Relaxed structures: P-3m1 MgCl2(0001) on P-3m1 CaMg2Sb2(0001)

7 cells of MgCl2(0001) on 4 of CaMg2Sb2(0001), with [1-540] along [11-20]; the film is strained by −2.7% and −2.7% in the plane and +3.2% along its normal. The learned potential PET-MAD placed the film on the substrate, for up to three pairs of terminations. DFT then relaxed up to 6 Å on each side of the interface, with the rest of the substrate held and the rest of the film rigid, and the same atoms of each slab alone.

The interface (12 Ca, 56 Cl, 52 Mg and 24 Sb atoms), relaxed in r2SCAN+rVV10:
144
Lattice="9.3036 0 0 -4.6518 8.0572 0 0 0 57.6" pbc="T T F"
Mg 2.323 1.347 6.918
Mg 6.975 1.347 6.918
Mg -0.003 5.376 6.918
Mg 4.649 5.376 6.918
Sb -0.001 2.689 7.513
Sb 4.651 2.689 7.513
Sb -2.327 6.717 7.513
Sb 2.325 6.717 7.513
Ca 0.004 0.002 9.469
Ca 4.655 0.002 9.469
Ca -2.322 4.031 9.469
Ca 2.33 4.031 9.469
Sb 2.326 1.343 11.296
Sb 6.978 1.343 11.296
Sb 0 5.371 11.296
Sb 4.652 5.371 11.296
Mg 0 2.686 12.223
Mg 4.652 2.686 12.223
Mg -2.326 6.714 12.223
Mg 2.326 6.714 12.223
Mg 2.326 1.343 14.201
Mg 6.978 1.343 14.201
Mg 0 5.371 14.201
Mg 4.652 5.371 14.201
Sb 0 2.686 15.129
Sb 4.652 2.686 15.129
Sb -2.326 6.714 15.129
Sb 2.326 6.714 15.129
Ca 0 0 16.981
Ca 4.652 0 16.981
Ca -2.326 4.029 16.981
Ca 2.326 4.029 16.981
Sb 2.326 1.343 18.834
Sb 6.978 1.343 18.834
Sb 0 5.371 18.834
Sb 4.652 5.371 18.834
Mg 0 2.686 19.761
Mg 4.652 2.686 19.761
Mg -2.326 6.714 19.761
Mg 2.326 6.714 19.761
Mg 2.326 1.343 21.74
Mg 6.978 1.343 21.74
Mg 0 5.371 21.74
Mg 4.652 5.371 21.74
Sb 0 2.685 22.655
Sb 4.652 2.685 22.66
Sb -2.326 6.714 22.655
Sb 2.326 6.714 22.651
Ca -2.323 4.032 24.477
Ca 2.322 4.036 24.477
Ca 0.005 8.047 24.477
Ca 4.646 8.054 24.476
Sb 2.32 1.334 26.399
Sb 6.979 1.335 26.401
Sb 0.007 5.368 26.389
Sb 4.643 5.387 26.403
Mg 0.004 2.686 27.003
Mg 4.648 2.688 26.96
Mg -2.319 6.703 27.008
Mg 2.313 6.717 27.071
Cl 3.775 1.131 30.227
Cl 1.076 3.418 30.198
Cl -1.59 5.734 30.212
Cl 1.77 6.868 30.179
Cl -4.23 8.019 30.198
Cl 7.062 2.289 30.254
Cl 4.413 4.545 30.258
Mg 7.746 0.36 31.612
Mg 1.755 1.497 31.597
Mg -0.912 3.807 31.633
Mg 2.422 4.942 31.619
Mg 5.731 6.108 31.633
Mg -0.244 7.265 31.605
Mg 5.081 2.653 31.684
Cl 5.753 0.71 33.032
Cl -0.229 1.885 33.023
Cl 3.061 3.028 33.04
Cl 0.427 5.349 33.004
Cl 3.735 6.495 33.022
Cl -2.233 7.647 33.018
Cl 6.413 4.204 33.059
Cl 3.75 1.119 36.142
Cl 7.072 2.27 36.142
Cl 1.091 3.421 36.142
Cl 4.414 4.572 36.142
Cl -1.567 5.723 36.142
Cl 1.756 6.874 36.142
Cl -4.225 8.025 36.142
Mg 7.737 0.352 37.547
Mg 1.756 1.504 37.547
Mg 5.079 2.655 37.547
Mg -0.902 3.806 37.547
Mg 2.42 4.957 37.547
Mg 5.743 6.108 37.547
Mg -0.238 7.259 37.547
Cl 5.742 0.736 38.952
Cl -0.238 1.887 38.952
Cl 3.084 3.038 38.952
Cl 6.407 4.189 38.952
Cl 0.426 5.34 38.952
Cl 3.749 6.491 38.952
Cl -2.232 7.642 38.952
Cl 3.75 1.119 42.172
Cl 7.072 2.27 42.172
Cl 1.091 3.421 42.172
Cl 4.414 4.572 42.172
Cl -1.567 5.723 42.172
Cl 1.756 6.874 42.172
Cl -4.225 8.025 42.172
Mg 7.737 0.352 43.577
Mg 1.756 1.504 43.577
Mg 5.079 2.655 43.577
Mg -0.902 3.806 43.577
Mg 2.42 4.957 43.577
Mg 5.743 6.108 43.577
Mg -0.238 7.259 43.577
Cl 5.742 0.736 44.982
Cl -0.238 1.887 44.982
Cl 3.084 3.038 44.982
Cl 6.407 4.189 44.982
Cl 0.426 5.34 44.982
Cl 3.749 6.491 44.982
Cl -2.232 7.642 44.982
Cl 3.748 1.118 48.048
Cl 7.07 2.269 48.048
Cl 1.089 3.42 48.048
Cl 4.412 4.571 48.048
Cl -1.569 5.722 48.048
Cl 1.754 6.873 48.048
Cl -4.227 8.024 48.048
Mg 7.735 0.354 49.451
Mg 1.754 1.505 49.451
Mg 5.077 2.656 49.451
Mg -0.904 3.807 49.451
Mg 2.419 4.958 49.451
Mg 5.741 6.109 49.451
Mg -0.239 7.26 49.451
Cl 5.742 0.735 50.863
Cl -0.239 1.886 50.863
Cl 3.084 3.037 50.863
Cl 6.406 4.188 50.863
Cl 0.426 5.339 50.863
Cl 3.748 6.49 50.863
Cl -2.233 7.641 50.863

The strained slab of P-3m1 MgCl2(0001) alone (56 Cl and 28 Mg atoms), relaxed in r2SCAN+rVV10:
84
Lattice="9.3036 0 0 -4.6518 8.0572 0 0 0 34.56" pbc="T T F"
Cl 3.76 1.119 6.955
Cl 7.082 2.27 6.956
Cl 1.102 3.421 6.955
Cl 4.424 4.571 6.955
Cl -1.557 5.723 6.956
Cl 1.767 6.873 6.955
Cl -4.215 8.024 6.955
Mg 7.747 0.353 8.367
Mg 1.766 1.504 8.366
Mg 5.088 2.655 8.368
Mg -0.892 3.807 8.367
Mg 2.43 4.958 8.367
Mg 5.752 6.109 8.367
Mg -0.228 7.26 8.366
Cl 5.754 0.736 9.769
Cl -0.227 1.887 9.769
Cl 3.095 3.038 9.768
Cl 6.419 4.189 9.768
Cl 0.438 5.34 9.769
Cl 3.76 6.491 9.769
Cl -2.221 7.642 9.768
Cl 3.76 1.121 12.884
Cl 7.083 2.272 12.884
Cl 1.102 3.423 12.884
Cl 4.425 4.574 12.884
Cl -1.556 5.725 12.884
Cl 1.767 6.876 12.884
Cl -4.214 8.027 12.884
Mg 7.747 0.354 14.289
Mg 1.767 1.505 14.289
Mg 5.089 2.656 14.289
Mg -0.892 3.807 14.289
Mg 2.431 4.958 14.289
Mg 5.754 6.109 14.289
Mg -0.227 7.26 14.289
Cl 5.753 0.738 15.694
Cl -0.228 1.889 15.694
Cl 3.095 3.04 15.694
Cl 6.418 4.191 15.694
Cl 0.437 5.342 15.694
Cl 3.759 6.493 15.694
Cl -2.221 7.644 15.694
Cl 3.76 1.121 18.914
Cl 7.083 2.272 18.914
Cl 1.102 3.423 18.914
Cl 4.425 4.574 18.914
Cl -1.556 5.725 18.914
Cl 1.767 6.876 18.914
Cl -4.214 8.027 18.914
Mg 7.747 0.354 20.318
Mg 1.767 1.505 20.318
Mg 5.089 2.656 20.318
Mg -0.892 3.807 20.318
Mg 2.431 4.958 20.318
Mg 5.754 6.109 20.318
Mg -0.227 7.26 20.318
Cl 5.753 0.738 21.723
Cl -0.228 1.889 21.723
Cl 3.095 3.04 21.723
Cl 6.418 4.191 21.723
Cl 0.437 5.342 21.723
Cl 3.759 6.493 21.723
Cl -2.221 7.644 21.723
Cl 3.758 1.119 24.79
Cl 7.081 2.27 24.79
Cl 1.1 3.421 24.79
Cl 4.423 4.572 24.79
Cl -1.558 5.723 24.79
Cl 1.765 6.874 24.79
Cl -4.216 8.025 24.79
Mg 7.746 0.355 26.193
Mg 1.765 1.506 26.193
Mg 5.088 2.658 26.193
Mg -0.893 3.809 26.193
Mg 2.429 4.96 26.193
Mg 5.752 6.111 26.193
Mg -0.229 7.262 26.193
Cl 5.753 0.737 27.605
Cl -0.228 1.887 27.605
Cl 3.094 3.038 27.605
Cl 6.417 4.189 27.605
Cl 0.436 5.34 27.605
Cl 3.759 6.492 27.605
Cl -2.222 7.643 27.605
